Relaxed structures from a DFT study of a neutral Y atom on Ga's site in H-covered GaN(0001)-2×2 with N adatoms

They can include metastable forms and reference structures, such as a clean host or a free molecule. Learned potentials proposed many of the starting structures, and made any amorphous part.

A slab (B3F9Ga59H15N63Y), relaxed in r2SCAN+rVV10 with the first 45 atoms held:
150
Lattice="11.0051 0 0 -5.5026 9.5307 0 0 0 27.5" pbc="T T F"
F 0.544 0.077 6
F 2.546 1.078 6
F 7.915 2.021 6
F 6.047 3.254 6
F 8.049 4.255 6
F 2.412 5.198 6
F 0.545 6.431 6
F 2.546 7.432 6
F -3.091 8.375 6
B 1.834 0 6.457
B 7.337 3.177 6.457
B 1.834 6.354 6.457
H 7.337 0 6.987
H -0.917 1.588 6.987
H 4.586 1.588 6.987
H 1.834 3.177 6.987
H -0.917 4.765 6.987
H 4.585 4.765 6.987
H -3.668 6.354 6.987
H -0.917 7.942 6.987
H 4.585 7.942 6.987
N 1.834 0 7.997
N 7.337 0 7.997
N -0.917 1.588 7.997
N 4.586 1.588 7.997
N 1.834 3.177 7.997
N 7.337 3.177 7.997
N -0.917 4.765 7.997
N 4.585 4.765 7.997
N -3.668 6.354 7.997
N 1.834 6.354 7.997
N -0.917 7.942 7.997
N 4.585 7.942 7.997
Ga 3.668 0 8.635
Ga 9.171 0 8.635
Ga 0.917 1.588 8.635
Ga 6.42 1.588 8.635
Ga -1.834 3.177 8.635
Ga 3.668 3.177 8.635
Ga 0.917 4.765 8.635
Ga 6.42 4.765 8.635
Ga -1.834 6.354 8.635
Ga 3.668 6.354 8.635
Ga -4.585 7.942 8.635
Ga 0.917 7.942 8.635
N 3.674 0 10.576
N 9.172 0.001 10.568
N 0.914 1.594 10.584
N 6.416 1.583 10.575
N -1.827 3.176 10.576
N 3.667 3.177 10.568
N 0.915 4.758 10.576
N 6.416 4.771 10.583
N -1.834 6.353 10.567
N 3.675 6.354 10.575
N 0.914 7.948 10.583
N 6.417 7.938 10.576
Ga 7.339 0.004 11.23
Ga 4.586 1.587 11.224
Ga 10.086 1.59 11.235
Ga 1.834 3.179 11.235
Ga 7.34 3.172 11.213
Ga -0.916 4.763 11.224
Ga 4.581 4.766 11.23
Ga 1.837 6.349 11.213
Ga -3.667 6.358 11.23
Ga -0.922 7.944 11.23
Ga 4.587 7.942 11.224
Ga -3.667 9.528 11.218
N 7.344 0.01 13.171
N 4.584 1.589 13.16
N 10.079 1.587 13.178
N 1.84 3.184 13.178
N 7.343 3.167 13.162
N -0.917 4.765 13.16
N 4.573 4.764 13.171
N 1.84 6.343 13.162
N -3.661 6.364 13.171
N -0.929 7.941 13.171
N 4.585 7.944 13.16
N -3.664 9.523 13.169
Ga 3.674 0.011 13.826
Ga 0.918 1.587 13.796
Ga 6.406 1.59 13.822
Ga -1.829 3.189 13.826
Ga 3.675 3.165 13.83
Ga 0.905 4.767 13.826
Ga 6.421 4.764 13.773
Ga -1.827 6.341 13.827
Ga 3.674 6.366 13.822
Ga 0.918 7.94 13.773
Ga 6.407 7.943 13.826
Ga 3.675 9.519 13.83
N 0.917 1.588 15.719
N 6.42 4.765 15.686
N 0.917 7.942 15.686
N 3.685 0.021 15.779
N 6.391 1.588 15.774
N -1.825 3.201 15.779
N 3.685 3.156 15.782
N 0.891 4.769 15.779
N -1.82 6.329 15.777
N 3.682 6.378 15.774
N 6.394 7.939 15.779
N 3.678 9.506 15.782
Ga 1.83 0.007 16.378
Ga -0.908 1.589 16.378
Ga 1.829 3.169 16.378
Ga 7.321 3.193 16.361
Ga 4.608 4.771 16.36
Ga 7.33 6.332 16.36
Ga 1.828 6.375 16.361
Ga -0.894 7.937 16.36
Ga 1.818 9.514 16.36
Ga 4.584 1.588 16.521
Ga -0.916 4.763 16.522
Ga 4.587 7.944 16.522
N 10.027 1.589 18.268
N 1.865 3.23 18.268
N 7.276 3.213 18.261
N 4.647 4.8 18.261
N 7.336 6.283 18.261
N 1.833 6.425 18.261
N -0.855 7.908 18.261
N -3.638 9.477 18.269
N 1.773 9.495 18.261
N 4.571 1.588 18.709
N -0.91 4.753 18.709
N 4.593 7.955 18.709
Ga 9.024 0.135 19.035
Ga 6.556 1.588 19.045
Ga 9.025 3.042 19.035
Ga 3.625 3.371 19.034
Ga 1.107 4.825 19.035
Ga 6.42 4.765 19.015
Ga 3.6 6.236 19.044
Ga -1.902 6.472 19.043
Ga -4.396 7.883 19.035
Ga 0.917 7.942 19.015
Ga -1.877 9.337 19.035
Y 0.917 1.588 19.379
N 8.202 1.588 20.264
N 2.777 4.81 20.264
N -2.725 7.897 20.264
H 6.418 4.766 20.587
H 0.916 7.943 20.587
H 8.194 1.588 21.28
H 2.783 4.819 21.281
H -2.72 7.887 21.281
H 0.913 1.588 21.456

A slab (B3F9Ga59H15N63Y), relaxed in r2SCAN+rVV10 with the first 45 atoms held:
150
Lattice="11.0051 0 0 -5.5026 9.5307 0 0 0 27.5" pbc="T T F"
F 0.544 0.077 6
F 2.546 1.078 6
F 7.915 2.021 6
F 6.047 3.254 6
F 8.049 4.255 6
F 2.412 5.198 6
F 0.545 6.431 6
F 2.546 7.432 6
F -3.091 8.375 6
B 1.834 0 6.457
B 7.337 3.177 6.457
B 1.834 6.354 6.457
H 7.337 0 6.987
H -0.917 1.588 6.987
H 4.586 1.588 6.987
H 1.834 3.177 6.987
H -0.917 4.765 6.987
H 4.585 4.765 6.987
H -3.668 6.354 6.987
H -0.917 7.942 6.987
H 4.585 7.942 6.987
N 1.834 0 7.997
N 7.337 0 7.997
N -0.917 1.588 7.997
N 4.586 1.588 7.997
N 1.834 3.177 7.997
N 7.337 3.177 7.997
N -0.917 4.765 7.997
N 4.585 4.765 7.997
N -3.668 6.354 7.997
N 1.834 6.354 7.997
N -0.917 7.942 7.997
N 4.585 7.942 7.997
Ga 3.668 0 8.635
Ga 9.171 0 8.635
Ga 0.917 1.588 8.635
Ga 6.42 1.588 8.635
Ga -1.834 3.177 8.635
Ga 3.668 3.177 8.635
Ga 0.917 4.765 8.635
Ga 6.42 4.765 8.635
Ga -1.834 6.354 8.635
Ga 3.668 6.354 8.635
Ga -4.585 7.942 8.635
Ga 0.917 7.942 8.635
N 3.674 0.002 10.576
N 9.174 0.001 10.567
N 0.915 1.595 10.584
N 6.416 1.585 10.576
N -1.829 3.176 10.577
N 3.669 3.177 10.567
N 0.915 4.757 10.576
N 6.414 4.77 10.584
N -1.837 6.352 10.567
N 3.677 6.352 10.576
N 0.914 7.948 10.583
N 6.418 7.937 10.577
Ga 7.34 0.007 11.225
Ga -0.918 1.591 11.233
Ga 4.585 1.589 11.228
Ga 1.839 3.18 11.235
Ga 7.338 3.175 11.218
Ga -0.916 4.763 11.222
Ga 4.581 4.763 11.235
Ga 1.838 6.348 11.212
Ga 7.335 6.355 11.233
Ga -0.925 7.943 11.225
Ga 4.588 7.94 11.222
Ga -3.667 9.528 11.218
N 7.349 0.014 13.164
N 4.584 1.592 13.165
N 10.084 1.591 13.176
N 1.848 3.185 13.177
N 7.341 3.172 13.169
N -0.918 4.764 13.158
N 4.571 4.758 13.177
N 1.841 6.342 13.159
N -3.669 6.358 13.176
N -0.935 7.939 13.164
N 4.587 7.942 13.158
N -3.666 9.525 13.169
Ga 3.674 0.012 13.823
Ga 0.924 1.595 13.795
Ga 6.407 1.59 13.823
Ga -1.83 3.188 13.826
Ga 0.905 4.762 13.821
Ga 6.411 4.762 13.795
Ga -1.832 6.337 13.821
Ga 3.677 6.362 13.821
Ga 0.916 7.945 13.753
Ga 6.408 7.944 13.826
Ga 3.682 9.521 13.821
Ga 3.677 3.163 13.858
N 0.931 1.606 15.716
N 6.398 4.762 15.716
N 0.91 7.954 15.66
N 3.682 0.016 15.771
N 6.399 1.585 15.772
N 3.686 3.146 15.816
N -1.823 3.196 15.782
N 0.889 4.765 15.771
N -1.834 6.32 15.77
N 3.683 6.378 15.771
N 6.397 7.942 15.782
N 3.698 9.513 15.77
Ga 1.817 6.384 16.318
Ga -0.9 7.93 16.337
Ga 1.836 9.51 16.337
Ga 1.831 0.019 16.361
Ga -0.888 1.593 16.368
Ga 1.834 3.184 16.417
Ga 7.322 3.189 16.361
Ga 4.579 4.769 16.418
Ga 7.319 6.331 16.368
Ga -0.917 4.764 16.513
Ga 4.587 7.942 16.513
Ga 4.6 1.563 16.555
N 1.789 6.432 18.196
N -0.88 7.881 18.231
N 1.868 9.468 18.231
N 1.824 0.043 18.267
N -0.862 1.596 18.28
N 1.773 3.212 18.322
N 7.305 3.207 18.267
N 4.585 4.836 18.322
N 7.303 6.31 18.28
N 4.677 1.43 18.655
N -0.942 4.766 18.71
N 4.597 7.964 18.71
Ga 9.113 0.138 19.031
Ga 6.622 1.533 18.997
Ga 0.926 1.606 18.983
Ga 9.083 3.035 19.036
Ga 6.4 4.766 18.983
Ga 1.041 4.864 19.043
Ga 3.521 6.295 19.043
Ga -1.925 6.473 19.03
Ga -4.419 7.948 19.036
Ga 0.907 7.96 18.96
Ga -1.887 9.327 18.997
Y 3.601 3.292 19.552
N 8.262 1.57 20.243
N -2.74 7.926 20.243
N 2.532 5.144 20.441
H 0.889 7.991 20.539
H 1.108 1.625 20.573
H 6.294 4.62 20.573
H 8.242 1.563 21.259
H 2.255 5.624 21.292
H -2.723 7.939 21.259

A slab (B3F9Ga59H15N63Y), relaxed in r2SCAN+rVV10 with the first 45 atoms held:
150
Lattice="11.0051 0 0 -5.5026 9.5307 0 0 0 27.5" pbc="T T F"
F 0.544 0.077 6
F 2.546 1.078 6
F 7.915 2.021 6
F 6.047 3.254 6
F 8.049 4.255 6
F 2.412 5.198 6
F 0.545 6.431 6
F 2.546 7.432 6
F -3.091 8.375 6
B 1.834 0 6.457
B 7.337 3.177 6.457
B 1.834 6.354 6.457
H 7.337 0 6.987
H -0.917 1.588 6.987
H 4.586 1.588 6.987
H 1.834 3.177 6.987
H -0.917 4.765 6.987
H 4.585 4.765 6.987
H -3.668 6.354 6.987
H -0.917 7.942 6.987
H 4.585 7.942 6.987
N 1.834 0 7.997
N 7.337 0 7.997
N -0.917 1.588 7.997
N 4.586 1.588 7.997
N 1.834 3.177 7.997
N 7.337 3.177 7.997
N -0.917 4.765 7.997
N 4.585 4.765 7.997
N -3.668 6.354 7.997
N 1.834 6.354 7.997
N -0.917 7.942 7.997
N 4.585 7.942 7.997
Ga 3.668 0 8.635
Ga 9.171 0 8.635
Ga 0.917 1.588 8.635
Ga 6.42 1.588 8.635
Ga -1.834 3.177 8.635
Ga 3.668 3.177 8.635
Ga 0.917 4.765 8.635
Ga 6.42 4.765 8.635
Ga -1.834 6.354 8.635
Ga 3.668 6.354 8.635
Ga -4.585 7.942 8.635
Ga 0.917 7.942 8.635
N 3.674 -0.001 10.577
N 9.174 0 10.569
N 0.911 1.594 10.581
N 6.418 1.583 10.577
N -1.824 3.177 10.577
N 3.668 3.178 10.569
N 0.913 4.763 10.577
N 6.418 4.774 10.581
N -1.836 6.351 10.569
N 3.673 6.357 10.577
N 0.915 7.945 10.581
N 6.415 7.933 10.577
Ga 7.34 0 11.226
Ga 4.586 1.587 11.23
Ga 10.084 1.59 11.237
Ga 1.83 3.181 11.226
Ga 7.341 3.177 11.21
Ga -0.916 4.764 11.228
Ga 4.584 4.771 11.226
Ga 1.836 6.35 11.221
Ga -3.668 6.357 11.237
Ga -0.919 7.939 11.226
Ga 4.586 7.941 11.228
Ga -3.671 9.527 11.21
N 4.585 1.589 13.169
N 10.077 1.587 13.185
N 1.828 3.186 13.164
N 7.349 3.179 13.154
N -0.918 4.766 13.168
N 4.581 4.775 13.164
N 1.839 6.345 13.176
N -3.662 6.363 13.185
N -0.922 7.929 13.163
N 4.585 7.943 13.168
N -3.676 9.521 13.154
N 1.848 9.528 13.163
Ga 0.923 1.587 13.788
Ga 6.428 1.59 13.806
Ga -1.83 3.19 13.83
Ga 3.665 3.183 13.811
Ga 0.904 4.765 13.83
Ga 6.418 4.759 13.788
Ga -1.826 6.342 13.834
Ga 3.675 6.365 13.83
Ga 0.915 7.945 13.788
Ga 6.407 7.945 13.83
Ga -1.84 9.524 13.806
Ga 3.674 9.518 13.834
N 0.932 1.588 15.715
N 6.516 1.589 15.719
N 3.621 3.259 15.723
N 6.412 4.752 15.715
N 0.91 7.955 15.715
N -1.883 9.448 15.719
N -1.801 3.204 15.792
N 0.877 4.781 15.792
N -1.827 6.312 15.795
N 3.675 6.396 15.792
N 6.38 7.927 15.792
N 3.702 9.504 15.795
Ga -0.886 1.589 16.368
Ga 1.814 3.19 16.379
Ga 7.358 3.187 16.379
Ga 4.584 4.789 16.379
Ga 7.321 6.327 16.368
Ga 1.819 6.381 16.368
Ga -0.919 7.919 16.379
Ga -3.688 9.518 16.379
Ga 1.855 9.521 16.379
Ga -0.917 4.765 16.528
Ga 4.586 7.942 16.528
Y 4.586 1.587 16.797
N 1.864 0.047 18.305
N 7.281 0.003 18.305
N -0.865 1.589 18.273
N 1.863 3.131 18.305
N 7.281 3.175 18.305
N 4.611 4.717 18.305
N 7.31 6.309 18.273
N 1.808 6.4 18.274
N -0.892 7.992 18.305
N -0.917 4.766 18.711
N 4.585 7.943 18.711
Ga 9.089 0.149 19.036
Ga 0.926 1.589 19.019
Ga 9.089 3.029 19.037
Ga 1.086 4.769 19.038
Ga 6.415 4.758 19.019
Ga 3.581 6.209 19.038
Ga -1.921 6.5 19.036
Ga -4.416 7.94 19.037
Ga 0.912 7.951 19.019
N 4.585 1.589 19.232
Ga 6.596 1.589 19.268
Ga 3.58 3.331 19.267
Ga -1.923 9.378 19.268
N 8.311 1.589 20.307
N 2.723 4.815 20.308
N -2.78 7.893 20.307
H 0.909 1.588 20.598
H 6.424 4.772 20.598
H 0.92 7.936 20.598
H 8.377 1.589 21.321
H 2.69 4.872 21.321
H -2.813 7.836 21.321

A slab (B3F9Ga59H15N63Y), relaxed in r2SCAN+rVV10 with the first 45 atoms held:
150
Lattice="11.0051 0 0 -5.5026 9.5307 0 0 0 27.5" pbc="T T F"
F 0.544 0.077 6
F 2.546 1.078 6
F 7.915 2.021 6
F 6.047 3.254 6
F 8.049 4.255 6
F 2.412 5.198 6
F 0.545 6.431 6
F 2.546 7.432 6
F -3.091 8.375 6
B 1.834 0 6.457
B 7.337 3.177 6.457
B 1.834 6.354 6.457
H 7.337 0 6.987
H -0.917 1.588 6.987
H 4.586 1.588 6.987
H 1.834 3.177 6.987
H -0.917 4.765 6.987
H 4.585 4.765 6.987
H -3.668 6.354 6.987
H -0.917 7.942 6.987
H 4.585 7.942 6.987
N 1.834 0 7.997
N 7.337 0 7.997
N -0.917 1.588 7.997
N 4.586 1.588 7.997
N 1.834 3.177 7.997
N 7.337 3.177 7.997
N -0.917 4.765 7.997
N 4.585 4.765 7.997
N -3.668 6.354 7.997
N 1.834 6.354 7.997
N -0.917 7.942 7.997
N 4.585 7.942 7.997
Ga 3.668 0 8.635
Ga 9.171 0 8.635
Ga 0.917 1.588 8.635
Ga 6.42 1.588 8.635
Ga -1.834 3.177 8.635
Ga 3.668 3.177 8.635
Ga 0.917 4.765 8.635
Ga 6.42 4.765 8.635
Ga -1.834 6.354 8.635
Ga 3.668 6.354 8.635
Ga -4.585 7.942 8.635
Ga 0.917 7.942 8.635
N 0.916 1.597 10.591
N 6.419 1.583 10.574
N -1.83 3.178 10.572
N 3.665 3.177 10.576
N 0.916 4.757 10.584
N 6.418 4.77 10.582
N -1.835 6.356 10.566
N 3.676 6.355 10.573
N 0.913 7.948 10.581
N 6.415 7.934 10.573
N -1.825 9.529 10.572
N 3.668 9.528 10.565
Ga 7.338 0.003 11.23
Ga 4.59 1.583 11.22
Ga 10.077 1.59 11.223
Ga 7.339 3.173 11.218
Ga -0.921 4.765 11.22
Ga 4.584 4.771 11.229
Ga -3.668 6.357 11.23
Ga 1.839 6.354 11.212
Ga -0.92 7.943 11.234
Ga 4.587 7.941 11.227
Ga -3.662 9.52 11.207
Ga 1.836 3.181 11.259
N -3.654 9.504 13.149
N 7.344 0.008 13.168
N 4.597 1.577 13.152
N 10.057 1.586 13.158
N 1.841 3.186 13.232
N 7.342 3.168 13.168
N -0.934 4.771 13.151
N 4.584 4.775 13.166
N -3.662 6.362 13.168
N 1.845 6.359 13.157
N -0.927 7.941 13.177
N 4.585 7.942 13.165
Ga 3.675 0.013 13.828
Ga 0.894 1.545 13.757
Ga 6.417 1.586 13.829
Ga -1.828 3.19 13.828
Ga 3.722 3.164 13.821
Ga 0.881 4.807 13.816
Ga 6.428 4.767 13.786
Ga -1.835 6.349 13.834
Ga 3.673 6.364 13.834
Ga 0.917 7.948 13.786
Ga 6.407 7.936 13.828
Ga 3.67 9.514 13.832
N 0.809 1.4 15.638
N 3.885 3.15 15.744
N 6.46 4.773 15.701
N 0.786 4.941 15.74
N 0.905 7.98 15.701
N 3.678 0.038 15.789
N 6.443 1.579 15.783
N -1.805 3.204 15.789
N -1.854 6.368 15.786
N 3.674 6.364 15.792
N 6.38 7.9 15.781
N 3.652 9.475 15.784
Ga 10.06 1.545 16.371
Ga 7.34 3.195 16.376
Ga 4.662 4.779 16.385
Ga 7.324 6.336 16.389
Ga 1.809 6.426 16.385
Ga -0.902 7.954 16.376
Ga -3.692 9.484 16.371
Ga 1.826 9.511 16.389
Ga 4.654 1.576 16.531
Y 1.815 3.146 16.453
Ga -0.96 4.818 16.531
Ga 4.582 7.934 16.528
N 1.823 0.041 18.274
N -0.875 1.599 18.273
N 7.32 3.216 18.278
N 4.617 4.766 18.292
N 7.311 6.315 18.292
N 1.82 6.381 18.291
N -0.874 7.947 18.278
N 1.813 9.489 18.292
N 1.788 3.096 18.639
N 4.596 7.961 18.708
N 4.605 1.599 18.759
N -0.917 4.787 18.759
Ga 6.419 4.761 19.025
Ga 0.914 7.94 19.025
Ga 9.088 0.152 19.055
Ga 0.865 1.497 19.142
Ga 6.597 1.591 19.066
Ga 9.093 3.047 19.053
Ga 3.607 6.247 19.063
Ga -1.921 6.508 19.066
Ga -4.412 7.946 19.055
Ga -1.907 9.398 19.053
Ga 3.614 3.349 19.187
Ga 1.094 4.804 19.187
N 8.263 1.597 20.269
N -2.748 7.954 20.269
N 2.837 4.914 20.356
H 6.416 4.744 20.601
H 0.901 7.928 20.601
H 0.71 1.227 20.685
H 8.268 1.592 21.285
H -2.754 7.955 21.285
H 2.877 4.983 21.369

A slab (B3F9Ga59H15N63Y), relaxed in r2SCAN+rVV10 with the first 45 atoms held:
150
Lattice="11.0051 0 0 -5.5026 9.5307 0 0 0 27.5" pbc="T T F"
F 0.544 0.077 6
F 2.546 1.078 6
F 7.915 2.021 6
F 6.047 3.254 6
F 8.049 4.255 6
F 2.412 5.198 6
F 0.545 6.431 6
F 2.546 7.432 6
F -3.091 8.375 6
B 1.834 0 6.457
B 7.337 3.177 6.457
B 1.834 6.354 6.457
H 7.337 0 6.987
H -0.917 1.588 6.987
H 4.586 1.588 6.987
H 1.834 3.177 6.987
H -0.917 4.765 6.987
H 4.585 4.765 6.987
H -3.668 6.354 6.987
H -0.917 7.942 6.987
H 4.585 7.942 6.987
N 1.834 0 7.997
N 7.337 0 7.997
N -0.917 1.588 7.997
N 4.586 1.588 7.997
N 1.834 3.177 7.997
N 7.337 3.177 7.997
N -0.917 4.765 7.997
N 4.585 4.765 7.997
N -3.668 6.354 7.997
N 1.834 6.354 7.997
N -0.917 7.942 7.997
N 4.585 7.942 7.997
Ga 3.668 0 8.635
Ga 9.171 0 8.635
Ga 0.917 1.588 8.635
Ga 6.42 1.588 8.635
Ga -1.834 3.177 8.635
Ga 3.668 3.177 8.635
Ga 0.917 4.765 8.635
Ga 6.42 4.765 8.635
Ga -1.834 6.354 8.635
Ga 3.668 6.354 8.635
Ga -4.585 7.942 8.635
Ga 0.917 7.942 8.635
N 9.171 0 10.568
N 0.901 1.579 10.575
N 6.436 1.579 10.567
N -1.827 3.177 10.582
N 3.669 3.177 10.604
N 0.902 4.775 10.567
N 6.435 4.774 10.575
N -1.834 6.353 10.568
N 3.668 6.372 10.567
N 0.914 7.947 10.589
N 6.416 7.936 10.582
N -1.834 9.512 10.567
Ga 4.61 1.546 11.2
Ga 10.075 1.587 11.24
Ga 1.787 3.181 11.208
Ga 7.339 3.173 11.223
Ga -0.925 4.766 11.234
Ga 4.605 4.808 11.207
Ga 1.837 6.349 11.225
Ga -3.661 6.364 11.24
Ga -0.918 7.934 11.239
Ga 4.589 7.949 11.234
Ga -3.666 9.527 11.223
Ga 1.842 9.528 11.239
N 4.693 1.402 13.101
N 1.629 3.187 13.113
N 4.679 4.948 13.113
N 1.847 0.004 13.181
N 10.034 1.58 13.186
N 7.327 3.168 13.181
N -0.961 4.774 13.174
N 1.848 6.33 13.184
N -3.634 6.396 13.186
N -0.913 7.898 13.184
N 4.6 7.984 13.174
N 1.87 9.505 13.184
Ga 6.45 1.543 13.839
Ga 0.86 1.574 13.795
Ga -1.842 3.189 13.843
Ga 0.846 4.778 13.843
Ga 6.46 4.808 13.795
Ga 3.693 6.422 13.843
Ga 0.925 7.929 13.798
Ga -4.592 7.955 13.843
Ga -1.81 9.481 13.839
Y 3.676 3.163 13.87
Ga -1.828 6.342 13.858
Ga 3.676 9.519 13.858
N 0.92 1.595 15.721
N 6.413 4.766 15.721
N 0.92 7.938 15.718
N 3.687 0.024 15.804
N 6.389 1.585 15.804
N -1.826 3.201 15.802
N 0.892 4.759 15.81
N -1.822 6.331 15.812
N 3.687 6.372 15.81
N 6.395 7.947 15.802
N 3.682 9.508 15.812
N 3.686 3.146 16.069
Ga 1.829 0.021 16.395
Ga -0.901 1.591 16.396
Ga 7.321 3.191 16.395
Ga 7.326 6.341 16.396
Ga 1.827 6.367 16.399
Ga -0.895 7.941 16.398
Ga 1.824 9.511 16.398
Ga 1.797 3.156 16.478
Ga 4.622 4.787 16.478
Ga 4.601 1.561 16.64
Ga -0.922 4.766 16.557
Ga 4.588 7.947 16.556
N 1.816 0.046 18.299
N -0.88 1.595 18.296
N 7.306 3.216 18.3
N 7.312 6.324 18.297
N 1.812 6.391 18.302
N -0.876 7.949 18.3
N 1.807 9.498 18.3
N 1.775 3.141 18.376
N 4.646 4.799 18.376
N -0.928 4.775 18.745
N 4.583 7.956 18.745
N 4.59 1.58 18.796
Ga 0.915 7.946 19.036
Ga 9.084 0.151 19.068
Ga 0.896 1.57 19.071
Ga 6.588 1.59 19.093
Ga 9.083 3.038 19.067
Ga 3.577 3.335 19.083
Ga 1.068 4.784 19.108
Ga 6.445 4.774 19.071
Ga 3.576 6.233 19.108
Ga -1.922 6.505 19.067
Ga -4.421 7.949 19.067
Ga -1.92 9.386 19.093
N 8.257 1.593 20.287
N 2.731 4.8 20.316
N -2.757 7.942 20.287
H 0.865 1.505 20.644
H 6.517 4.769 20.644
H 0.916 7.944 20.613
H 8.262 1.593 21.303
H 2.731 4.8 21.332
H -2.76 7.937 21.303

A slab (B3F9Ga59H15N63Y), relaxed in r2SCAN+rVV10 with the first 45 atoms held:
150
Lattice="11.0051 0 0 -5.5026 9.5307 0 0 0 27.5" pbc="T T F"
F 0.544 0.077 6
F 2.546 1.078 6
F 7.915 2.021 6
F 6.047 3.254 6
F 8.049 4.255 6
F 2.412 5.198 6
F 0.545 6.431 6
F 2.546 7.432 6
F -3.091 8.375 6
B 1.834 0 6.457
B 7.337 3.177 6.457
B 1.834 6.354 6.457
H 7.337 0 6.987
H -0.917 1.588 6.987
H 4.586 1.588 6.987
H 1.834 3.177 6.987
H -0.917 4.765 6.987
H 4.585 4.765 6.987
H -3.668 6.354 6.987
H -0.917 7.942 6.987
H 4.585 7.942 6.987
N 1.834 0 7.997
N 7.337 0 7.997
N -0.917 1.588 7.997
N 4.586 1.588 7.997
N 1.834 3.177 7.997
N 7.337 3.177 7.997
N -0.917 4.765 7.997
N 4.585 4.765 7.997
N -3.668 6.354 7.997
N 1.834 6.354 7.997
N -0.917 7.942 7.997
N 4.585 7.942 7.997
Ga 3.668 0 8.635
Ga 9.171 0 8.635
Ga 0.917 1.588 8.635
Ga 6.42 1.588 8.635
Ga -1.834 3.177 8.635
Ga 3.668 3.177 8.635
Ga 0.917 4.765 8.635
Ga 6.42 4.765 8.635
Ga -1.834 6.354 8.635
Ga 3.668 6.354 8.635
Ga -4.585 7.942 8.635
Ga 0.917 7.942 8.635
N 0.914 1.593 10.644
N 6.417 1.583 10.58
N -1.842 3.194 10.566
N 3.69 3.181 10.558
N 0.907 4.78 10.566
N 6.416 4.771 10.581
N -1.834 6.354 10.572
N 3.675 6.354 10.58
N 0.914 7.947 10.581
N 6.409 7.915 10.565
N -1.805 9.526 10.565
N 3.654 9.514 10.558
Ga 7.326 0.001 11.241
Ga 4.587 1.587 11.233
Ga 10.021 1.589 11.207
Ga 1.867 3.235 11.207
Ga 7.327 3.176 11.225
Ga -0.916 4.764 11.234
Ga 4.59 4.775 11.241
Ga -3.664 6.346 11.241
Ga 1.84 6.361 11.225
Ga -0.913 7.935 11.241
Ga 4.586 7.94 11.233
Ga -3.634 9.471 11.19
N 9.83 1.586 13.114
N 1.965 3.4 13.114
N -3.539 9.306 13.104
N 4.567 1.589 13.177
N 7.293 3.177 13.174
N -0.908 4.75 13.177
N 4.608 4.802 13.183
N -3.645 6.314 13.183
N 1.856 6.392 13.174
N -0.895 7.902 13.183
N 4.595 7.959 13.177
N 1.791 9.529 13.183
Y 0.919 1.586 13.708
Ga 6.394 1.589 13.842
Ga 3.724 3.214 13.846
Ga 9.109 3.204 13.841
Ga 0.924 4.832 13.841
Ga 6.421 4.763 13.811
Ga -1.82 6.33 13.847
Ga 3.68 6.376 13.842
Ga 0.918 7.94 13.811
Ga 6.427 7.877 13.841
Ga -1.781 9.492 13.841
Ga 3.608 9.502 13.846
N 6.42 4.764 15.727
N 0.918 7.941 15.727
N 3.684 0.016 15.803
N 6.392 1.588 15.801
N -1.827 3.198 15.803
N 3.684 3.159 15.806
N 0.895 4.77 15.803
N -1.82 6.329 15.803
N 3.683 6.378 15.8
N 6.398 7.937 15.803
N 3.676 9.508 15.806
N 0.918 1.588 15.868
Ga 1.834 0.001 16.434
Ga -0.915 1.588 16.434
Ga 1.833 3.175 16.434
Ga 7.322 3.192 16.402
Ga 4.607 4.77 16.402
Ga 7.331 6.332 16.401
Ga 1.828 6.374 16.402
Ga -0.895 7.937 16.401
Ga 1.819 9.514 16.402
Ga 4.584 1.588 16.547
Ga -0.915 4.762 16.547
Ga 4.587 7.943 16.547
N 1.82 0.025 18.332
N -0.887 1.588 18.332
N 1.819 3.151 18.332
N 7.312 3.212 18.302
N 4.629 4.769 18.302
N 7.318 6.314 18.302
N 1.816 6.393 18.302
N -0.874 7.939 18.302
N 1.809 9.495 18.302
N 4.583 1.588 18.746
N -0.916 4.763 18.746
N 4.587 7.944 18.747
Ga 0.917 1.588 19.043
Ga 6.42 4.765 19.039
Ga 0.917 7.942 19.039
Ga 9.079 0.142 19.088
Ga 6.579 1.588 19.076
Ga 9.079 3.035 19.089
Ga 3.592 3.328 19.088
Ga 1.087 4.774 19.089
Ga 3.589 6.216 19.076
Ga -1.914 6.491 19.075
Ga -4.416 7.933 19.089
Ga -1.911 9.379 19.089
N 8.23 1.588 20.3
N 2.764 4.786 20.3
N -2.739 7.921 20.3
H 0.917 1.588 20.621
H 6.42 4.765 20.615
H 0.917 7.942 20.615
H 8.215 1.588 21.316
H 2.771 4.798 21.316
H -2.731 7.908 21.316
